Relaxed structures from a DFT study of one Ti atom on free-standing pristine monolayer 1H-MoS2

They can include metastable forms and reference structures, such as a clean host or a free molecule. Learned potentials proposed many of the starting structures, and made any amorphous part.

A slab (Mo27S54Ti, net moment 2 μB), relaxed in r2SCAN+rVV10:
82
Lattice="14.2758 8.2421 0 -14.2758 8.2421 0 0 0 17" pbc="T T F"
S 1.587 0.915 6.236
S -3.176 3.666 6.23
S 0.002 3.667 6.23
S 3.173 3.662 6.226
S 6.348 3.665 6.226
S -7.933 6.41 6.223
S -4.761 6.413 6.223
S -1.587 6.41 6.226
S 1.586 6.413 6.223
S 4.759 6.41 6.223
S 7.932 6.41 6.232
S -9.52 9.158 6.227
S -6.347 9.158 6.222
S -3.172 9.159 6.228
S -0.002 9.159 6.228
S 3.173 9.159 6.222
S 6.346 9.159 6.227
S 9.515 9.157 6.237
S -4.756 11.905 6.232
S -1.587 11.897 6.236
S 1.581 11.906 6.232
S 4.753 11.907 6.226
S 7.929 11.904 6.227
S 3.169 14.653 6.232
S -1.587 0.929 6.253
S -3.169 14.652 6.268
S -0.007 14.653 6.269
Mo -3.192 1.844 7.795
Mo 0.019 1.844 7.794
Mo 3.175 1.834 7.789
Mo -4.764 4.586 7.782
Mo -1.587 4.582 7.786
Mo 1.589 4.586 7.782
Mo 4.759 4.579 7.78
Mo 7.928 4.578 7.789
Mo -12.67 7.332 7.803
Mo -9.514 7.326 7.783
Mo -6.347 7.327 7.779
Mo -3.175 7.326 7.782
Mo 0.001 7.326 7.782
Mo 3.172 7.327 7.779
Mo 6.339 7.326 7.783
Mo 9.495 7.331 7.803
Mo 12.686 7.346 7.79
Mo -7.932 10.073 7.78
Mo -4.765 10.069 7.783
Mo -1.587 10.066 7.793
Mo 1.59 10.069 7.783
Mo 4.757 10.074 7.781
Mo 7.927 10.076 7.79
Mo -3.166 12.794 7.794
Mo -0.009 12.795 7.795
Mo 3.173 12.821 7.789
Mo 6.342 12.821 7.781
S -6.35 3.669 9.34
S -3.183 3.682 9.344
S 0.009 3.681 9.343
S 3.175 3.669 9.34
S 6.341 3.661 9.339
S -11.082 6.407 9.349
S -7.929 6.409 9.337
S -4.763 6.416 9.338
S -1.587 6.414 9.339
S 1.589 6.416 9.338
S 4.754 6.409 9.337
S 7.906 6.406 9.349
S -9.512 9.158 9.34
S -6.35 9.155 9.338
S -3.179 9.151 9.341
S 0.005 9.151 9.342
S 3.175 9.155 9.338
S 6.338 9.158 9.34
S -4.768 11.89 9.345
S 1.593 11.891 9.345
S 4.76 11.903 9.339
S 1.598 0.924 9.354
S -1.587 0.956 9.368
S 9.504 9.165 9.354
S -1.587 11.884 9.362
S 11.025 6.382 9.452
S 0.074 14.625 9.454
Ti 12.686 7.327 10.778

A slab (Mo27S54Ti), relaxed in r2SCAN+rVV10:
82
Lattice="14.2758 8.2421 0 -14.2758 8.2421 0 0 0 17" pbc="T T F"
S -0.002 3.629 6.445
S -6.352 3.667 6.389
S -3.173 3.665 6.409
S 3.171 3.665 6.408
S 6.35 3.667 6.389
S -11.135 6.427 6.445
S -7.944 6.417 6.393
S -4.764 6.411 6.385
S -1.587 6.397 6.393
S 1.585 6.397 6.393
S 4.762 6.411 6.385
S 7.942 6.417 6.393
S 11.132 6.427 6.445
S -9.518 9.157 6.408
S -6.344 9.162 6.385
S -3.172 9.154 6.385
S -0.001 9.151 6.388
S 3.17 9.154 6.385
S 6.342 9.162 6.385
S 9.516 9.157 6.409
S -4.748 11.913 6.393
S -1.589 11.905 6.408
S 1.587 11.905 6.408
S 4.746 11.913 6.393
S -1.586 0.914 6.488
S 1.584 0.915 6.486
S -0.002 14.656 6.489
Mo -7.936 4.582 7.947
Mo -4.77 4.588 7.949
Mo 4.768 4.588 7.949
Mo 7.934 4.581 7.947
Mo -6.347 7.33 7.942
Mo -3.176 7.324 7.943
Mo -0.001 7.321 7.947
Mo 3.174 7.324 7.943
Mo 6.345 7.33 7.943
Mo -7.92 10.079 7.949
Mo -4.757 10.073 7.942
Mo -1.589 10.06 7.949
Mo 1.587 10.06 7.949
Mo 4.755 10.073 7.943
Mo 7.918 10.079 7.949
Mo 0 1.815 8.025
Mo -3.214 1.856 7.983
Mo 3.212 1.856 7.983
Mo -1.595 4.585 7.968
Mo 1.593 4.585 7.968
Mo -12.704 7.337 8.026
Mo -9.509 7.331 7.968
Mo 9.507 7.33 7.968
Mo 12.701 7.335 8.027
Mo -3.175 12.811 7.968
Mo -0.001 12.774 7.983
Mo 3.172 12.81 7.968
S -6.357 3.67 9.504
S -3.201 3.701 9.526
S -0.001 3.69 9.532
S 3.199 3.701 9.526
S 6.354 3.669 9.504
S -11.081 6.397 9.531
S -7.92 6.408 9.509
S -4.765 6.419 9.5
S -1.591 6.423 9.51
S 1.588 6.422 9.51
S 4.763 6.419 9.5
S 7.918 6.408 9.51
S 11.077 6.396 9.532
S -3.178 9.149 9.5
S -0.001 9.145 9.504
S 3.176 9.149 9.5
S -9.472 9.163 9.525
S -6.336 9.159 9.5
S 6.334 9.159 9.5
S 9.47 9.163 9.525
S -4.769 11.896 9.51
S -1.606 11.862 9.525
S 1.604 11.862 9.525
S 4.766 11.896 9.51
S 1.721 0.994 9.688
S 12.55 9.236 9.692
S -0.002 14.492 9.694
Ti 14.273 8.24 10.615

A slab (Mo27S54Ti, net moment 2 μB), relaxed in r2SCAN+rVV10:
82
Lattice="14.2758 8.2421 0 -14.2758 8.2421 0 0 0 17" pbc="T T F"
S 3.187 3.65 6.243
S -6.326 3.651 6.23
S -3.162 3.654 6.235
S -7.915 6.399 6.228
S -4.743 6.399 6.229
S -1.573 6.404 6.23
S 1.604 6.4 6.235
S 4.776 6.395 6.232
S 7.953 6.402 6.232
S -9.498 9.146 6.235
S -6.327 9.147 6.226
S 0.017 9.145 6.228
S 3.191 9.146 6.226
S 6.364 9.143 6.227
S 9.539 9.148 6.235
S -3.156 9.151 6.225
S -7.917 11.896 6.232
S -4.743 11.897 6.227
S -1.569 11.896 6.23
S 1.603 11.892 6.229
S 4.779 11.89 6.225
S -3.151 14.644 6.235
S 0.016 14.634 6.235
S 3.192 14.635 6.23
S -1.557 0.911 6.275
S 0.014 3.664 6.256
S -12.663 9.137 6.256
Mo -3.173 1.836 7.8
Mo 0.045 1.835 7.783
Mo -4.747 4.571 7.792
Mo -1.595 4.58 7.79
Mo 1.612 4.582 7.806
Mo 4.777 4.568 7.796
Mo -9.497 7.312 7.788
Mo -6.328 7.316 7.784
Mo -3.159 7.324 7.784
Mo 0.016 7.318 7.788
Mo 3.193 7.32 7.787
Mo 6.364 7.314 7.786
Mo 9.536 7.316 7.793
Mo -11.068 10.062 7.806
Mo -7.907 10.062 7.787
Mo -4.742 10.064 7.783
Mo -1.571 10.063 7.783
Mo 1.605 10.061 7.784
Mo 4.778 10.061 7.783
Mo 7.945 10.06 7.787
Mo -6.327 12.811 7.786
Mo -3.158 12.807 7.787
Mo 0.018 12.803 7.792
Mo 3.196 12.802 7.784
Mo 6.362 12.807 7.783
Mo -1.564 15.533 7.8
Mo 1.602 15.528 7.79
S -7.911 6.396 9.341
S -4.745 6.407 9.342
S -1.579 6.415 9.344
S 1.611 6.421 9.35
S 4.779 6.403 9.345
S 7.948 6.399 9.344
S -9.477 9.141 9.35
S -6.322 9.146 9.341
S 0.016 9.15 9.341
S 6.36 9.145 9.342
S -3.157 9.152 9.341
S 3.192 9.151 9.341
S -7.908 11.894 9.345
S -4.744 11.892 9.342
S -1.572 11.888 9.343
S 1.609 11.887 9.342
S 4.78 11.889 9.341
S 7.942 11.894 9.343
S 3.199 14.624 9.344
S -3.169 3.663 9.358
S 0.018 3.712 9.406
S 3.196 3.655 9.358
S -12.62 9.116 9.405
S 9.52 9.147 9.351
S -3.162 14.628 9.351
S 0.02 14.623 9.358
S 12.65 9.113 9.463
Ti 0.044 1.835 10.775

A slab (Mo27S54Ti), relaxed in r2SCAN+rVV10:
82
Lattice="14.2758 8.2421 0 -14.2758 8.2421 0 0 0 17" pbc="T T F"
S 1.555 0.932 6.445
S 3.171 3.663 6.409
S 6.346 3.667 6.385
S -11.116 6.418 6.394
S -7.938 6.414 6.389
S -4.759 6.413 6.408
S -1.587 6.376 6.445
S 1.584 6.412 6.409
S 4.763 6.414 6.389
S 7.941 6.418 6.393
S 11.101 6.411 6.409
S -3.173 9.144 6.393
S -0.002 9.144 6.393
S -9.531 9.165 6.393
S -6.35 9.159 6.385
S 3.176 9.159 6.385
S 6.356 9.165 6.393
S 9.546 9.175 6.445
S -4.758 11.902 6.385
S -1.587 11.898 6.389
S 1.583 11.901 6.385
S 4.755 11.909 6.385
S 7.929 11.904 6.408
S 0 14.653 6.409
S -1.587 0.919 6.489
S -3.173 3.662 6.486
S -0.003 3.662 6.488
Mo 4.77 4.584 7.949
Mo 7.933 4.578 7.943
Mo -9.522 7.329 7.947
Mo -6.356 7.335 7.949
Mo 3.182 7.335 7.949
Mo 6.348 7.329 7.947
Mo -7.933 10.077 7.943
Mo -4.762 10.072 7.943
Mo -1.587 10.069 7.948
Mo 1.587 10.072 7.943
Mo 4.758 10.077 7.943
Mo -3.175 12.808 7.949
Mo 0.001 12.808 7.949
Mo 3.169 12.82 7.943
Mo 6.331 12.826 7.949
Mo -3.16 1.842 8.026
Mo -0.013 1.84 8.027
Mo 3.18 1.836 7.968
Mo -4.8 4.603 7.983
Mo -1.589 4.562 8.025
Mo 1.625 4.603 7.984
Mo -3.182 7.332 7.968
Mo 0.007 7.332 7.968
Mo 9.515 7.316 7.968
Mo 7.921 10.078 7.968
Mo -1.587 15.521 7.983
Mo 1.586 15.558 7.968
S 3.217 3.669 9.525
S -7.943 6.417 9.504
S -4.787 6.448 9.526
S -1.588 6.437 9.532
S 1.612 6.449 9.526
S 4.768 6.417 9.504
S 7.921 6.402 9.51
S -12.665 9.144 9.533
S 9.492 9.145 9.532
S -9.506 9.155 9.51
S -6.352 9.167 9.501
S -3.177 9.17 9.51
S 0.002 9.17 9.51
S 3.177 9.167 9.501
S 6.332 9.155 9.51
S -7.922 11.906 9.5
S -4.765 11.896 9.5
S -1.587 11.893 9.505
S 1.59 11.896 9.5
S 4.748 11.906 9.5
S 7.884 11.911 9.525
S -3.192 14.61 9.526
S 0.017 14.61 9.526
S 3.18 14.644 9.51
S -3.31 3.742 9.689
S 0.136 3.741 9.69
S 12.69 8.997 9.694
Ti -1.587 2.746 10.615

A slab (Mo27S54Ti, net moment 2 μB), relaxed in r2SCAN+rVV10:
82
Lattice="14.2758 8.2421 0 -14.2758 8.2421 0 0 0 17" pbc="T T F"
S -1.587 6.656 6.833
S -12.479 9.036 6.832
S 9.304 9.036 6.832
S 3.183 3.642 6.949
S -7.895 6.389 6.942
S -4.747 6.431 6.95
S 1.573 6.431 6.949
S 4.72 6.389 6.942
S 7.86 6.359 6.936
S 11.079 6.411 6.949
S -9.438 9.123 6.936
S 6.264 9.123 6.936
S -6.32 9.16 6.937
S -3.184 9.244 6.936
S 0.009 9.244 6.936
S 3.145 9.16 6.937
S -7.943 11.882 6.937
S -4.775 11.927 6.937
S -1.587 11.948 6.943
S 1.6 11.927 6.937
S 4.769 11.882 6.937
S 7.919 11.885 6.95
S 3.241 14.601 6.936
S 0.023 14.653 6.949
S -3.199 3.678 6.961
S 0.024 3.678 6.961
S 12.688 9.129 6.961
Mo 0.412 1.593 8.499
Ti -1.587 2.747 8.499
Mo -4.792 4.598 8.5
Mo 1.617 4.598 8.5
Mo 4.753 4.555 8.5
Mo -1.588 5.056 8.5
Mo -12.594 7.276 8.5
Mo -9.466 7.296 8.5
Mo -6.323 7.334 8.501
Mo 3.148 7.335 8.5
Mo 6.291 7.296 8.5
Mo 9.42 7.276 8.5
Mo -3.169 7.435 8.501
Mo -0.006 7.435 8.5
Mo 10.689 9.835 8.5
Mo -11.013 10.015 8.5
Mo 7.838 10.015 8.5
Mo -7.896 10.058 8.5
Mo -4.764 10.113 8.501
Mo -1.588 10.134 8.501
Mo 1.589 10.113 8.5
Mo 4.721 10.057 8.5
Mo -6.378 12.798 8.5
Mo -3.192 12.837 8.5
Mo 0.018 12.837 8.5
Mo 3.203 12.798 8.5
Mo 6.348 12.797 8.5
Mo -1.587 15.531 8.5
S -3.198 3.677 10.038
S 0.024 3.678 10.037
S 12.689 9.129 10.037
S 3.183 3.642 10.05
S -7.895 6.389 10.058
S -4.747 6.431 10.051
S 1.573 6.43 10.051
S 4.72 6.389 10.058
S 7.86 6.359 10.064
S 11.079 6.411 10.051
S -9.439 9.123 10.064
S 6.264 9.123 10.065
S -6.32 9.16 10.063
S -3.184 9.244 10.065
S 0.009 9.244 10.065
S 3.145 9.16 10.063
S -7.943 11.882 10.063
S -4.775 11.927 10.063
S -1.587 11.949 10.058
S 1.6 11.927 10.064
S 4.769 11.882 10.063
S 7.919 11.884 10.051
S 3.241 14.601 10.064
S 0.022 14.653 10.051
S -1.587 6.655 10.168
S -12.479 9.036 10.167
S 9.304 9.036 10.167

A slab (Mo27S54Ti, net moment 2 μB), relaxed in r2SCAN+rVV10:
82
Lattice="14.2758 8.2421 0 -14.2758 8.2421 0 0 0 17" pbc="T T F"
S -0.013 3.814 6.928
S -7.828 6.311 6.932
S 7.808 6.328 6.933
S -4.702 6.359 6.946
S 4.677 6.357 6.945
S -1.588 6.577 6.88
S 1.554 6.622 6.865
S -9.262 8.99 6.854
S 9.247 9.012 6.861
S 12.373 9.044 6.857
S -12.439 9.083 6.898
S -6.256 9.103 6.938
S 6.225 9.102 6.934
S -3.163 9.211 6.937
S 3.131 9.219 6.937
S -0.024 9.283 6.931
S -7.979 11.847 6.944
S 7.953 11.833 6.947
S -4.802 11.895 6.936
S 4.767 11.897 6.938
S -1.607 11.975 6.942
S 1.571 11.974 6.943
S -0.027 14.734 6.948
S -3.1 3.578 7.022
S 3.06 3.57 7.009
S -11.047 6.389 6.96
S 11.004 6.377 6.958
Ti -1.258 2.297 8.5
Mo 1.333 2.508 8.5
Mo -4.725 4.519 8.5
Mo 4.71 4.525 8.5
Mo -1.577 4.872 8.5
Mo 1.527 4.964 8.5
Mo -9.371 7.234 8.5
Mo 9.352 7.249 8.5
Mo -12.655 7.321 8.5
Mo -6.273 7.266 8.5
Mo 6.241 7.27 8.5
Mo 12.596 7.305 8.5
Mo -3.154 7.386 8.5
Mo 3.131 7.391 8.5
Mo -0.022 7.475 8.5
Mo -10.706 9.774 8.5
Mo 10.703 9.836 8.5
Mo -7.837 9.996 8.5
Mo 7.8 9.981 8.5
Mo -4.738 10.078 8.5
Mo 4.707 10.08 8.5
Mo -1.6 10.154 8.5
Mo 1.558 10.152 8.5
Mo -6.412 12.763 8.5
Mo -3.235 12.815 8.5
Mo 3.194 12.821 8.5
Mo 6.385 12.755 8.5
Mo -0.019 12.897 8.5
S -3.1 3.578 9.978
S 3.061 3.57 9.991
S -11.047 6.389 10.04
S 11.004 6.377 10.042
S -0.013 3.815 10.072
S -7.828 6.31 10.068
S 7.808 6.328 10.067
S -4.702 6.359 10.054
S 4.677 6.357 10.055
S -1.588 6.577 10.12
S 1.554 6.623 10.135
S -9.262 8.99 10.146
S 9.247 9.012 10.139
S 12.373 9.044 10.143
S -12.439 9.082 10.102
S -6.256 9.103 10.062
S 6.225 9.102 10.065
S -3.163 9.211 10.063
S 3.132 9.219 10.062
S -0.024 9.283 10.069
S -7.979 11.847 10.055
S 7.953 11.833 10.053
S -4.802 11.895 10.064
S 4.767 11.897 10.062
S -1.607 11.975 10.058
S 1.571 11.974 10.057
S -0.027 14.734 10.052

A slab (Mo27S54Ti, net moment 2 μB), relaxed in r2SCAN+rVV10:
82
Lattice="14.2758 8.2421 0 -14.2758 8.2421 0 0 0 17" pbc="T T F"
S 12.699 8.259 6.164
Ti -1.58 1.866 7.205
S 11.043 6.378 7.629
S 0.078 14.619 7.63
S 1.564 0.945 7.7
S -6.345 3.674 7.701
S -3.16 3.692 7.666
S 0.003 3.691 7.664
S 3.189 3.673 7.699
S 6.346 3.674 7.691
S -11.073 6.418 7.674
S -7.92 6.426 7.695
S -4.757 6.434 7.701
S -1.578 6.43 7.708
S 1.601 6.434 7.699
S 4.765 6.426 7.694
S 7.918 6.419 7.674
S -9.515 9.173 7.693
S -6.341 9.173 7.695
S -3.168 9.168 7.695
S 0.013 9.168 7.695
S 3.186 9.173 7.695
S 6.361 9.174 7.694
S 9.557 9.188 7.701
S -4.765 11.906 7.677
S -1.577 11.9 7.664
S 1.61 11.905 7.677
S 4.775 11.916 7.692
Mo 12.698 7.406 9.031
Mo 1.604 4.597 9.249
Mo 7.936 4.592 9.238
Mo -12.673 7.335 9.211
Mo -9.508 7.34 9.248
Mo 6.353 7.34 9.247
Mo 9.517 7.335 9.211
Mo -7.926 10.088 9.25
Mo -4.753 10.089 9.248
Mo -1.578 10.088 9.244
Mo 1.598 10.089 9.249
Mo -3.163 12.826 9.214
Mo 0.008 12.825 9.215
Mo 3.185 12.834 9.239
Mo 3.179 1.842 9.257
Mo -3.198 1.884 9.316
Mo 0.042 1.883 9.314
Mo -7.922 4.594 9.253
Mo -4.76 4.598 9.251
Mo -1.578 4.607 9.27
Mo 4.767 4.594 9.251
Mo -6.341 7.345 9.254
Mo -3.167 7.343 9.257
Mo 0.012 7.343 9.257
Mo 3.185 7.345 9.253
Mo 4.771 10.087 9.25
Mo 7.941 10.085 9.259
S 11.182 6.473 10.691
S 12.698 9.134 10.726
S -0.061 14.715 10.691
S -6.334 3.679 10.81
S -3.167 3.715 10.836
S 0.013 3.714 10.835
S 3.179 3.679 10.808
S 6.356 3.68 10.804
S -11.108 6.423 10.791
S -7.927 6.427 10.81
S -4.76 6.425 10.812
S -1.577 6.436 10.818
S 1.605 6.424 10.81
S 4.772 6.426 10.809
S 7.953 6.422 10.79
S -12.662 9.126 10.822
S 9.506 9.126 10.823
S -9.507 9.169 10.808
S -6.338 9.179 10.809
S -3.165 9.181 10.807
S 0.01 9.18 10.807
S 3.183 9.178 10.809
S 6.352 9.169 10.809
S -4.74 11.936 10.792
S -1.578 11.935 10.784
S 1.585 11.935 10.792
S 4.764 11.921 10.805

A slab (Mo27S54Ti), relaxed in r2SCAN+rVV10:
82
Lattice="14.2758 8.2421 0 -14.2758 8.2421 0 0 0 17" pbc="T T F"
Ti -1.575 2.739 6.385
S -3.299 3.735 7.306
S 0.149 3.734 7.312
S 12.702 8.991 7.309
S 3.232 3.66 7.475
S -7.929 6.409 7.496
S -4.773 6.44 7.475
S -1.573 6.43 7.469
S 1.627 6.439 7.475
S 4.783 6.408 7.496
S 7.936 6.393 7.49
S -12.653 9.137 7.469
S -9.492 9.147 7.49
S 6.346 9.146 7.49
S 9.506 9.135 7.468
S -6.337 9.158 7.5
S -3.162 9.162 7.49
S 0.017 9.161 7.491
S 3.191 9.158 7.5
S -7.907 11.897 7.5
S -4.75 11.888 7.5
S -1.573 11.884 7.496
S 1.604 11.887 7.5
S 4.762 11.897 7.5
S 7.898 11.902 7.475
S -3.177 14.602 7.475
S 0.032 14.602 7.474
S 3.194 14.635 7.49
Mo -3.145 1.83 8.973
Mo -0.001 1.833 8.975
Mo -4.786 4.595 9.017
Mo -1.571 4.554 8.974
Mo 1.641 4.594 9.017
Mo -3.168 7.324 9.032
Mo 0.022 7.324 9.033
Mo 9.53 7.308 9.032
Mo -11.081 10.069 9.032
Mo 7.935 10.07 9.032
Mo -1.572 15.513 9.017
Mo 1.601 15.55 9.032
Mo 4.785 4.575 9.051
Mo -9.508 7.321 9.053
Mo -6.342 7.326 9.051
Mo 3.196 7.326 9.051
Mo 6.362 7.32 9.053
Mo -7.919 10.068 9.058
Mo -4.747 10.063 9.058
Mo -1.573 10.061 9.053
Mo 1.602 10.063 9.058
Mo 4.773 10.068 9.058
Mo -6.328 12.812 9.058
Mo -3.161 12.799 9.051
Mo 0.016 12.799 9.051
Mo 3.183 12.812 9.057
Mo 6.346 12.818 9.051
S -1.573 0.91 10.513
S -3.156 3.653 10.511
S 0.012 3.654 10.514
S 1.569 0.924 10.555
S 3.187 3.653 10.592
S -11.102 6.41 10.607
S -7.924 6.406 10.612
S -4.745 6.404 10.592
S -1.574 6.368 10.555
S 1.599 6.403 10.592
S 4.778 6.405 10.612
S 7.956 6.41 10.607
S -3.158 9.136 10.607
S 0.013 9.136 10.607
S 3.19 9.15 10.615
S -9.516 9.156 10.607
S -6.336 9.15 10.615
S 6.37 9.156 10.607
S 9.56 9.167 10.555
S -7.915 11.9 10.615
S -4.743 11.893 10.615
S -1.573 11.89 10.612
S 1.598 11.893 10.615
S 4.77 11.9 10.615
S 7.944 11.896 10.592
S -3.16 14.644 10.592
S 0.015 14.644 10.592

A slab (Mo27S54Ti, net moment 2 μB), relaxed in r2SCAN+rVV10:
82
Lattice="14.2758 8.2421 0 -14.2758 8.2421 0 0 0 17" pbc="T T F"
S 1.573 0.949 6.17
S -3.148 3.64 6.203
S 0.007 3.646 6.204
S -6.321 3.653 6.189
S 3.187 3.659 6.186
S -11.053 6.387 6.16
S -7.91 6.412 6.185
S -4.736 6.402 6.187
S -1.57 6.4 6.191
S 1.601 6.399 6.186
S 4.779 6.399 6.187
S 7.965 6.404 6.203
S -9.5 9.148 6.185
S 3.184 9.142 6.185
S 6.367 9.146 6.189
S 9.546 9.143 6.21
S -6.325 9.154 6.186
S -3.16 9.151 6.187
S 0.019 9.152 6.186
S -7.912 11.9 6.191
S -4.738 11.911 6.204
S -1.619 11.903 6.171
S 1.634 11.876 6.16
S 4.785 11.892 6.178
S 12.712 9.067 6.3
S -3.08 14.682 6.3
S -0.015 14.664 6.265
Mo -7.911 4.574 7.739
Mo -4.74 4.574 7.747
Mo 1.602 4.573 7.747
Mo 4.773 4.569 7.745
Mo -12.625 7.33 7.678
Mo -9.493 7.325 7.745
Mo -6.323 7.321 7.742
Mo -3.155 7.322 7.746
Mo 0.017 7.319 7.743
Mo 3.19 7.313 7.742
Mo 6.36 7.316 7.747
Mo -11.091 10.067 7.736
Mo -7.914 10.066 7.743
Mo -4.744 10.066 7.747
Mo -1.573 10.07 7.736
Mo 1.601 10.056 7.746
Mo 4.775 10.063 7.739
Mo 0.031 12.766 7.678
Mo 3.2 12.807 7.725
Mo -3.165 1.829 7.779
Mo 0.015 1.834 7.782
Mo -1.569 4.575 7.756
Mo 9.526 7.324 7.779
Mo 7.947 10.067 7.751
Mo -6.331 12.811 7.756
Mo -3.165 12.81 7.782
Mo -1.514 15.529 7.958
S 3.186 3.649 9.301
S -6.33 3.661 9.301
S -3.161 3.675 9.318
S 0.021 3.676 9.32
S -7.904 6.405 9.296
S -4.739 6.407 9.301
S -1.569 6.411 9.304
S 1.604 6.404 9.301
S 4.773 6.398 9.301
S 7.929 6.398 9.317
S -12.677 9.116 9.293
S -6.329 9.149 9.301
S 0.008 9.146 9.296
S 3.193 9.14 9.296
S 6.355 9.15 9.301
S -9.501 9.16 9.295
S -3.152 9.157 9.301
S 9.517 9.16 9.33
S -7.921 11.893 9.304
S -4.758 11.883 9.32
S -1.541 11.918 9.293
S 1.615 11.896 9.329
S 4.779 11.896 9.289
S 3.197 14.636 9.329
S -1.576 0.989 9.362
S -3.229 14.611 9.363
Ti 0.826 14.178 9.791
S -0.77 15.1 10.84

A slab (Mo27S54Ti, net moment 2 μB), relaxed in r2SCAN+rVV10:
82
Lattice="14.2758 8.2421 0 -14.2758 8.2421 0 0 0 17" pbc="T T F"
S -6.343 3.684 6.187
S -3.176 3.72 6.161
S 0.003 3.72 6.161
S 3.169 3.684 6.187
S 6.347 3.684 6.192
S -11.117 6.427 6.205
S -7.936 6.431 6.187
S -4.769 6.43 6.186
S -1.587 6.441 6.179
S 1.595 6.43 6.186
S 4.762 6.431 6.187
S 7.943 6.427 6.205
S -12.67 9.131 6.172
S 9.497 9.131 6.172
S -9.516 9.174 6.187
S -6.347 9.183 6.188
S -3.174 9.185 6.19
S 0 9.185 6.19
S 3.174 9.183 6.188
S 6.343 9.174 6.187
S -4.75 11.94 6.204
S -1.587 11.94 6.213
S 1.576 11.94 6.204
S 4.755 11.926 6.192
S 11.172 6.477 6.303
S 12.689 9.14 6.268
S -0.07 14.719 6.303
Mo 3.17 1.847 7.737
Mo -3.207 1.888 7.68
Mo 0.033 1.888 7.68
Mo -7.931 4.599 7.744
Mo -4.768 4.602 7.746
Mo -1.587 4.612 7.726
Mo 1.595 4.602 7.747
Mo 4.757 4.599 7.744
Mo -9.517 7.344 7.748
Mo -3.176 7.348 7.74
Mo 0.003 7.348 7.74
Mo 6.343 7.344 7.748
Mo -6.35 7.35 7.743
Mo 3.176 7.35 7.743
Mo -7.935 10.092 7.746
Mo -4.763 10.094 7.749
Mo 1.589 10.094 7.749
Mo 4.762 10.092 7.746
Mo 7.932 10.089 7.737
Mo 7.926 4.597 7.758
Mo -12.682 7.34 7.784
Mo 9.509 7.34 7.784
Mo -1.587 10.093 7.753
Mo -3.173 12.831 7.781
Mo -0.001 12.831 7.781
Mo 3.176 12.839 7.758
Mo 12.689 7.41 7.962
S 1.554 0.95 9.294
S -6.354 3.678 9.296
S -3.168 3.695 9.331
S -0.005 3.695 9.331
S 3.18 3.678 9.296
S 6.336 3.679 9.305
S -11.083 6.424 9.322
S -7.93 6.431 9.302
S -4.766 6.438 9.297
S -1.587 6.435 9.29
S 1.593 6.439 9.297
S 4.756 6.431 9.302
S 7.909 6.424 9.322
S -9.525 9.178 9.302
S -6.351 9.178 9.302
S -3.177 9.173 9.302
S 0.003 9.173 9.302
S 3.177 9.178 9.302
S 6.352 9.178 9.302
S 9.548 9.192 9.294
S -4.774 11.911 9.319
S -1.587 11.905 9.332
S 1.6 11.911 9.319
S 4.766 11.921 9.305
S 11.035 6.383 9.365
S 0.067 14.625 9.365
Ti -1.587 1.87 9.791
S 12.689 8.268 10.839

A slab (Mo27S54Ti, net moment 4 μB), relaxed in r2SCAN+rVV10:
82
Lattice="14.2758 8.2421 0 -14.2758 8.2421 0 0 0 17" pbc="T T F"
S -0.018 3.994 6.723
S -12.429 9.006 6.723
S 12.391 9.005 6.725
S -6.363 3.673 6.905
S -3.193 3.672 6.943
S 3.154 3.672 6.943
S 6.325 3.673 6.905
S -7.936 6.411 6.901
S -4.778 6.418 6.905
S 4.74 6.418 6.905
S 7.899 6.412 6.902
S -1.627 6.463 6.918
S 1.589 6.463 6.918
S -9.487 9.164 6.918
S -6.351 9.16 6.9
S -3.191 9.181 6.9
S -0.019 9.182 6.901
S 3.154 9.181 6.9
S 6.313 9.159 6.9
S 9.449 9.163 6.919
S -4.79 11.907 6.9
S -1.604 11.914 6.905
S 1.566 11.914 6.905
S 4.753 11.906 6.9
S -3.219 14.62 6.919
S 3.181 14.621 6.918
S -0.019 14.66 6.942
Mo -0.019 1.84 7.404
Mo -7.943 4.585 8.462
Mo -4.785 4.592 8.47
Mo -1.618 4.642 8.483
Mo 1.58 4.643 8.484
Mo 4.747 4.592 8.47
Mo 7.905 4.584 8.462
Mo -9.506 7.318 8.467
Mo -6.357 7.331 8.462
Mo 6.32 7.331 8.462
Mo 9.468 7.318 8.468
Mo 12.63 7.296 8.484
Mo -3.206 7.363 8.463
Mo -0.019 7.37 8.467
Mo 3.169 7.363 8.463
Mo -11.068 10.066 8.484
Mo -7.918 10.082 8.463
Mo -4.777 10.082 8.459
Mo -1.604 10.09 8.462
Mo 1.567 10.09 8.462
Mo 4.74 10.083 8.459
Mo 7.88 10.082 8.464
Mo 11.03 10.067 8.484
Mo -3.208 12.803 8.464
Mo -0.019 12.822 8.47
Mo 3.17 12.803 8.463
Mo 1.608 15.539 8.483
Ti -0.016 1.842 9.786
S -3.2 3.677 10.016
S 3.162 3.677 10.016
S 6.332 3.672 10.025
S -7.932 6.409 10.025
S -4.78 6.425 10.025
S 4.742 6.424 10.025
S 7.894 6.409 10.026
S -1.632 6.482 10.02
S 1.595 6.482 10.02
S -9.468 9.159 10.02
S -6.347 9.16 10.021
S -3.194 9.184 10.021
S -0.019 9.187 10.025
S 3.156 9.185 10.021
S 6.309 9.16 10.022
S 9.43 9.159 10.021
S -4.792 11.902 10.022
S -1.608 11.909 10.025
S 1.571 11.909 10.024
S 4.754 11.903 10.021
S 7.906 11.914 10.025
S -3.232 14.606 10.021
S 3.194 14.607 10.02
S -0.019 14.651 10.016
S -0.019 4.05 10.277
S -12.381 8.978 10.277
S 12.346 8.979 10.274
